Relaxed surfaces of Ta5Nb4Ni28 (P21/m)

Miller indices refer to the conventional cell with roughly a = 46.8 Å, b = 4.2 Å, c = 4.5 Å, beta = 92.8°. A slab's termination, or an adsorbate's site, needn't be the most stable one. Unless it was free, the lattice is the bulk crystal's, which may come from another functional.

A (100) slab (8 Nb, 56 Ni and 10 Ta atoms, net moment 1.9 μB), relaxed in r2SCAN with the first 58 atoms held:
74
Lattice="4.1993 0 0 0 4.5067 0 0 0 60.4917" pbc="T T F"
Ni 3.149 1.454 12.496
Nb 1.05 2.957 12.47
Ni 1.05 0.737 13.754
Ni 3.149 3.818 13.759
Ta 3.149 1.599 15.022
Ni 1.05 3.093 15.021
Ni 1.05 0.734 16.289
Ni 3.149 3.817 16.281
Ta 1.05 2.953 17.55
Ni 3.149 1.454 17.553
Ni 1.05 0.732 18.811
Ni 3.149 3.81 18.82
Nb 3.149 1.592 20.086
Ni 1.05 3.102 20.085
Ni 3.149 3.812 21.348
Ni 1.05 0.737 21.36
Ni 3.149 1.446 22.623
Nb 1.05 2.957 22.622
Ni 1.05 0.738 23.887
Ni 3.149 3.816 23.898
Ta 3.149 1.595 25.156
Ni 1.05 3.095 25.157
Ni 1.05 0.733 26.426
Ni 3.149 3.813 26.419
Ni 3.149 1.453 27.688
Ta 1.05 2.951 27.687
Ni 1.05 0.731 28.949
Ni 3.149 3.811 28.957
Ta 3.149 1.592 30.219
Ni 1.05 3.09 30.219
Ni 1.05 0.73 31.488
Ni 3.149 3.81 31.481
Ni 3.149 1.45 32.75
Ta 1.05 2.948 32.75
Ni 1.05 0.728 34.012
Ni 3.149 3.809 34.02
Ta 3.149 1.589 35.282
Ni 1.05 3.087 35.281
Ni 1.05 0.726 36.55
Ni 3.149 3.807 36.543
Ni 3.149 1.445 37.812
Ta 1.05 2.944 37.813
Ni 1.05 0.724 39.071
Ni 3.149 3.802 39.082
Nb 3.149 1.583 40.347
Ni 1.05 3.094 40.346
Ni 1.05 0.728 41.621
Ni 3.149 3.803 41.609
Ni 3.149 1.438 42.884
Nb 1.05 2.948 42.883
Ni 1.05 0.73 44.149
Ni 3.149 3.808 44.158
Ta 3.149 1.587 45.419
Ni 1.05 3.085 45.416
Ni 1.05 0.723 46.687
Ni 3.149 3.806 46.68
Ni 3.149 1.447 47.948
Ta 1.05 2.94 47.947
Ni 3.149 1.555 7.553
Ni 1.05 2.814 7.703
Ni 1.05 0.615 8.574
Ni 3.149 3.807 8.652
Nb 3.149 1.572 9.911
Ni 1.05 3.106 9.98
Ni 1.05 0.745 11.216
Ni 3.149 3.817 11.218
Ni 1.05 0.72 49.201
Ni 3.149 3.809 49.22
Nb 3.149 1.586 50.536
Ni 1.05 3.088 50.492
Ni 1.05 0.703 51.768
Ni 3.149 3.821 51.785
Nb 1.05 2.89 52.878
Ni 3.149 1.482 52.995

A (100) slab (8 Nb, 56 Ni and 10 Ta atoms), relaxed in r2SCAN:
74
Lattice="4.1993 0 0 0 4.5067 0 0 0 60.5475" pbc="T T F"
Ni 1.05 0.745 7.648
Ni 3.149 3.873 7.59
Ni 1.05 3.092 8.624
Nb 3.149 1.617 8.762
Ni 3.149 3.826 10.028
Ni 1.05 0.729 10.06
Nb 1.05 2.951 11.243
Ni 3.149 1.46 11.284
Ni 1.05 0.733 12.543
Ni 3.149 3.815 12.55
Ta 3.149 1.597 13.815
Ni 1.05 3.088 13.806
Ni 1.05 0.731 15.078
Ni 3.149 3.814 15.07
Ni 3.149 1.45 16.343
Ta 1.05 2.949 16.337
Ni 1.05 0.728 17.599
Ni 3.149 3.806 17.608
Nb 3.149 1.587 18.875
Ni 1.05 3.098 18.873
Ni 1.05 0.733 20.148
Ni 3.149 3.807 20.136
Ni 3.149 1.441 21.411
Nb 1.05 2.952 21.41
Ni 1.05 0.735 22.676
Ni 3.149 3.811 22.686
Ta 3.149 1.592 23.945
Ni 1.05 3.091 23.945
Ni 1.05 0.73 25.215
Ni 3.149 3.81 25.208
Ni 3.149 1.451 26.477
Ta 1.05 2.949 26.476
Ni 1.05 0.73 27.739
Ni 3.149 3.81 27.746
Ta 3.149 1.591 29.008
Ni 1.05 3.09 29.008
Ni 1.05 0.73 30.277
Ni 3.149 3.81 30.27
Ni 3.149 1.45 31.539
Ta 1.05 2.949 31.54
Ni 1.05 0.73 32.801
Ni 3.149 3.81 32.809
Ta 3.149 1.591 34.071
Ni 1.05 3.089 34.071
Ni 1.05 0.73 35.34
Ni 3.149 3.81 35.332
Ni 3.149 1.448 36.602
Ta 1.05 2.948 36.603
Ni 1.05 0.729 37.861
Ni 3.149 3.805 37.871
Nb 3.149 1.588 39.138
Ni 1.05 3.099 39.136
Ni 1.05 0.733 40.411
Ni 3.149 3.807 40.399
Ni 3.149 1.442 41.675
Nb 1.05 2.952 41.672
Ni 1.05 0.734 42.939
Ni 3.149 3.812 42.949
Ta 3.149 1.591 44.211
Ni 1.05 3.089 44.204
Ni 1.05 0.726 45.477
Ni 3.149 3.809 45.47
Ni 3.149 1.452 46.742
Ta 1.05 2.943 46.732
Ni 1.05 0.725 47.998
Ni 3.149 3.807 48.004
Nb 3.149 1.589 49.305
Ni 1.05 3.08 49.264
Ni 1.05 0.714 50.519
Ni 3.149 3.811 50.487
Nb 1.05 2.923 51.786
Ni 3.149 1.448 51.924
Ni 3.149 3.795 52.899
Ni 1.05 0.667 52.958
